Relaxed structures from a DFT study of the reaction Si2H6(g) + H* → SiH3* + SiH4(g) (exchange with a surface group; the molecule's Si atom gives one of its own H atoms to the leaving group, and takes the surface's) at a surface Si atom on H-covered Si(110)

They can include metastable forms and reference structures, such as a clean host or a free molecule. Learned potentials proposed many of the starting structures, and made any amorphous part.

A slab (H30Si62), relaxed in r2SCAN+rVV10 with the first 24 atoms held:
92
Lattice="11.5311 0 0 0 10.8716 0 0 0 27.5" pbc="T T F"
H 0 0.499 6
H 3.844 0.499 6
H 7.687 0.499 6
H 1.922 3.578 6
H 5.766 3.578 6
H 9.609 3.578 6
H 0 5.934 6
H 3.844 5.934 6
H 7.687 5.934 6
H 1.922 9.014 6
H 5.766 9.014 6
H 9.609 9.014 6
Si 0 1.359 7.217
Si 3.844 1.359 7.217
Si 7.687 1.359 7.217
Si 1.922 2.718 7.217
Si 5.766 2.718 7.217
Si 9.609 2.718 7.217
Si 0 6.795 7.217
Si 3.844 6.795 7.217
Si 7.687 6.795 7.217
Si 1.922 8.154 7.217
Si 5.766 8.154 7.217
Si 9.609 8.154 7.217
Si 3.845 0 9.13
Si 7.688 -0.001 9.131
Si 1.923 4.078 9.129
Si 5.767 4.077 9.13
Si 9.609 4.078 9.13
Si 0.001 5.435 9.131
Si 3.846 5.436 9.131
Si 7.688 5.435 9.13
Si 1.922 9.512 9.13
Si 5.767 9.512 9.131
Si 9.61 9.512 9.131
Si 0.002 10.87 9.129
Si 0.002 1.358 11.045
Si 5.766 2.717 11.049
Si 9.611 2.716 11.045
Si 3.845 1.357 11.05
Si 7.689 1.358 11.051
Si 1.924 2.719 11.05
Si 0.001 6.794 11.051
Si 3.846 6.796 11.05
Si 7.69 6.794 11.051
Si 1.924 8.153 11.05
Si 5.769 8.155 11.051
Si 9.611 8.156 11.052
Si 0.002 0.001 12.966
Si 3.845 -0.001 12.971
Si 7.69 0.006 12.978
Si 1.924 4.074 12.97
Si 5.768 4.076 12.967
Si 9.612 4.075 12.963
Si 0.002 5.435 12.971
Si 3.846 5.436 12.971
Si 7.69 5.436 12.969
Si 1.924 9.511 12.971
Si 5.77 9.514 12.973
Si 9.611 9.514 12.975
Si 0.008 1.362 14.88
Si 3.846 1.366 14.882
Si 7.687 1.375 14.895
Si 1.926 2.709 14.883
Si 5.762 2.715 14.881
Si 9.617 2.705 14.872
Si 0.002 6.8 14.885
Si 3.845 6.803 14.883
Si 7.69 6.801 14.883
Si 1.923 8.145 14.884
Si 5.768 8.144 14.883
Si 9.612 8.144 14.887
H 0.01 0.469 16.078
H 3.845 0.491 16.094
H 7.687 0.498 16.105
H 1.928 3.587 16.094
H 5.749 3.601 16.085
H 9.631 3.61 16.065
H 0.003 5.922 16.096
H 3.842 5.929 16.096
H 7.686 5.921 16.092
H 1.924 9.019 16.097
H 5.772 9.019 16.096
H 9.612 9.02 16.099
H 7.563 3.706 17.877
H 11.476 2.733 17.996
H 9.729 1.081 18.105
H 9.264 5.3 18.484
Si 10.281 2.294 18.762
Si 8.662 3.989 18.836
H 10.718 1.926 20.133
H 8.078 4.092 20.198

A slab (H30Si62), relaxed in r2SCAN+rVV10 with the first 24 atoms held:
92
Lattice="11.5311 0 0 0 10.8716 0 0 0 27.5" pbc="T T F"
H 0 0.499 6
H 3.844 0.499 6
H 7.687 0.499 6
H 1.922 3.578 6
H 5.766 3.578 6
H 9.609 3.578 6
H 0 5.934 6
H 3.844 5.934 6
H 7.687 5.934 6
H 1.922 9.014 6
H 5.766 9.014 6
H 9.609 9.014 6
Si 0 1.359 7.217
Si 3.844 1.359 7.217
Si 7.687 1.359 7.217
Si 1.922 2.718 7.217
Si 5.766 2.718 7.217
Si 9.609 2.718 7.217
Si 0 6.795 7.217
Si 3.844 6.795 7.217
Si 7.687 6.795 7.217
Si 1.922 8.154 7.217
Si 5.766 8.154 7.217
Si 9.609 8.154 7.217
Si 0.001 -0.001 9.13
Si 3.844 -0.001 9.13
Si 1.922 4.078 9.13
Si 5.765 4.078 9.129
Si 9.61 4.078 9.129
Si 0.001 5.435 9.13
Si 3.844 5.436 9.13
Si 7.688 5.435 9.13
Si 1.922 9.513 9.13
Si 5.765 9.513 9.13
Si 9.61 9.513 9.13
Si 7.688 10.87 9.128
Si 0.001 1.359 11.049
Si 3.844 1.359 11.048
Si 7.687 1.36 11.043
Si 1.923 2.718 11.049
Si 5.766 2.718 11.046
Si 9.61 2.718 11.047
Si 0 6.795 11.049
Si 7.687 6.794 11.05
Si 1.922 8.153 11.049
Si 5.766 8.154 11.05
Si 9.609 8.153 11.048
Si 3.844 6.794 11.05
Si 0 0 12.969
Si 3.844 0.001 12.968
Si 7.688 0.003 12.962
Si 1.923 4.076 12.97
Si 5.766 4.073 12.967
Si 9.609 4.076 12.968
Si 0 5.435 12.968
Si 3.846 5.435 12.97
Si 7.687 5.435 12.97
Si 1.923 9.513 12.969
Si 5.767 9.514 12.969
Si 9.609 9.514 12.966
Si -0.001 1.365 14.881
Si 3.842 1.365 14.882
Si 7.688 1.368 14.874
Si 1.921 2.708 14.881
Si 5.764 2.709 14.882
Si 9.61 2.71 14.88
Si 0.001 6.802 14.879
Si 3.846 6.805 14.881
Si 7.689 6.803 14.882
Si 1.923 8.145 14.879
Si 5.768 8.149 14.882
Si 9.611 8.146 14.875
H 3.837 0.486 16.09
H 7.696 0.467 16.068
H 11.526 0.492 16.096
H 1.92 3.582 16.095
H 5.762 3.6 16.082
H 9.612 3.589 16.089
H 3.847 5.932 16.094
H 7.689 5.93 16.096
H 11.529 5.93 16.093
H 1.921 9.019 16.093
H 5.77 9.024 16.096
H 9.614 9.023 16.085
H 7.8 2.64 17.935
H 5.766 1.341 17.981
H 8.658 9.963 18.22
Si 6.965 1.735 18.766
Si 8.183 10.718 19.407
H 6.516 2.484 19.969
H 9.362 0.25 20.215
H 7.332 9.819 20.228

A slab (H30Si62), relaxed in r2SCAN+rVV10 with the first 24 atoms held:
92
Lattice="11.5311 0 0 0 10.8716 0 0 0 27.5" pbc="T T F"
H 0 0.499 6
H 3.844 0.499 6
H 7.687 0.499 6
H 1.922 3.578 6
H 5.766 3.578 6
H 9.609 3.578 6
H 0 5.934 6
H 3.844 5.934 6
H 7.687 5.934 6
H 1.922 9.014 6
H 5.766 9.014 6
H 9.609 9.014 6
Si 0 1.359 7.217
Si 3.844 1.359 7.217
Si 7.687 1.359 7.217
Si 1.922 2.718 7.217
Si 5.766 2.718 7.217
Si 9.609 2.718 7.217
Si 0 6.795 7.217
Si 3.844 6.795 7.217
Si 7.687 6.795 7.217
Si 1.922 8.154 7.217
Si 5.766 8.154 7.217
Si 9.609 8.154 7.217
Si -0.001 -0.001 9.13
Si 1.921 4.078 9.131
Si 5.765 4.079 9.125
Si 9.609 4.078 9.13
Si -0.001 5.436 9.13
Si 3.842 5.436 9.13
Si 7.687 5.436 9.13
Si 1.921 9.514 9.13
Si 5.765 9.514 9.13
Si 9.609 9.514 9.13
Si 3.843 10.87 9.13
Si 7.687 10.87 9.13
Si 3.842 1.358 11.048
Si 7.687 1.358 11.049
Si 11.53 1.358 11.05
Si 1.92 2.717 11.049
Si 5.764 2.715 11.038
Si 9.608 2.717 11.049
Si -0.001 6.796 11.049
Si 3.842 6.797 11.047
Si 7.687 6.797 11.048
Si 1.92 8.155 11.049
Si 5.764 8.155 11.05
Si 9.608 8.155 11.049
Si 5.764 4.077 12.949
Si 3.843 0.002 12.971
Si 7.685 0.002 12.972
Si 11.529 0 12.971
Si 1.92 4.076 12.969
Si 9.608 4.076 12.968
Si 3.842 5.435 12.964
Si 7.686 5.435 12.965
Si 11.53 5.435 12.968
Si 1.921 9.514 12.97
Si 5.764 9.513 12.972
Si 9.607 9.513 12.971
Si 3.844 1.373 14.882
Si 7.684 1.373 14.882
Si 11.529 1.369 14.882
Si 1.921 2.712 14.882
Si 5.764 2.717 14.858
Si 9.608 2.713 14.882
Si 3.842 6.798 14.878
Si 7.684 6.798 14.88
Si 11.529 6.802 14.879
Si 1.922 8.143 14.879
Si 5.763 8.142 14.881
Si 9.605 8.142 14.88
H 5.765 3.628 16.041
H 3.854 0.499 16.095
H 7.674 0.503 16.098
H 11.529 0.495 16.095
H 1.921 3.588 16.094
H 9.608 3.588 16.094
H -0.001 5.928 16.092
H 3.842 5.921 16.09
H 7.683 5.922 16.092
H 1.923 9.015 16.093
H 5.763 9.014 16.095
H 9.604 9.015 16.094
H 4.56 2.554 18.331
H 5.361 4.831 18.345
H 6.928 2.999 18.463
Si 5.586 3.469 18.895
Si 5.45 3.51 21.227
H 4.123 4.018 21.658
H 5.637 2.145 21.784
H 6.5 4.397 21.787

A slab (H26Si61), relaxed in r2SCAN+rVV10 with the first 24 atoms held:
87
Lattice="11.5311 0 0 0 10.8716 0 0 0 27.5" pbc="T T F"
H 0 0.499 6
H 3.844 0.499 6
H 7.687 0.499 6
H 1.922 3.578 6
H 5.766 3.578 6
H 9.609 3.578 6
H 0 5.934 6
H 3.844 5.934 6
H 7.687 5.934 6
H 1.922 9.014 6
H 5.766 9.014 6
H 9.609 9.014 6
Si 0 1.359 7.217
Si 3.844 1.359 7.217
Si 7.687 1.359 7.217
Si 1.922 2.718 7.217
Si 5.766 2.718 7.217
Si 9.609 2.718 7.217
Si 0 6.795 7.217
Si 3.844 6.795 7.217
Si 7.687 6.795 7.217
Si 1.922 8.154 7.217
Si 5.766 8.154 7.217
Si 9.609 8.154 7.217
Si 0.001 -0.001 9.129
Si 3.846 0.002 9.13
Si 7.686 0 9.129
Si 1.924 4.077 9.128
Si 5.766 4.075 9.138
Si 9.607 4.077 9.13
Si 0 5.431 9.127
Si 3.846 5.434 9.128
Si 7.686 5.433 9.128
Si 1.923 9.514 9.128
Si 5.767 9.512 9.131
Si 9.609 9.514 9.129
Si 0 1.366 11.041
Si 3.848 1.359 11.05
Si 7.684 1.36 11.049
Si 1.925 2.72 11.048
Si 9.607 2.719 11.046
Si 0.001 6.789 11.044
Si 3.844 6.793 11.045
Si 7.688 6.792 11.046
Si 1.921 8.149 11.043
Si 5.766 8.15 11.048
Si 9.613 8.15 11.043
Si 5.765 2.724 11.071
Si -0.001 0.011 12.958
Si 1.922 4.074 12.969
Si 5.767 4.087 13.003
Si 9.61 4.076 12.968
Si 0 5.435 12.968
Si 3.84 5.44 12.971
Si 7.693 5.442 12.969
Si 1.915 9.52 12.952
Si 5.766 9.498 12.974
Si 9.617 9.518 12.953
Si 3.845 10.861 12.96
Si 7.688 10.86 12.958
Si -0.001 1.368 14.877
Si 3.849 1.356 14.864
Si 7.681 1.354 14.862
Si 1.928 2.703 14.877
Si 5.766 2.708 14.914
Si 9.601 2.703 14.876
Si 0.001 6.811 14.872
Si 3.82 6.817 14.873
Si 7.709 6.815 14.874
Si 5.765 8.131 14.895
Si 1.911 8.168 14.865
Si 9.62 8.164 14.867
H 3.846 0.489 16.083
H 7.683 0.487 16.081
H 11.529 0.487 16.084
H 1.939 3.577 16.091
H 9.594 3.577 16.089
H 0.004 5.945 16.091
H 3.749 5.945 16.082
H 7.773 5.938 16.081
H 1.912 9.04 16.079
H 5.769 9.014 16.101
H 9.621 9.038 16.079
Si 5.787 3.673 17.067
H 5.731 5.152 17.105
H 4.615 3.144 17.815
H 7.026 3.235 17.763
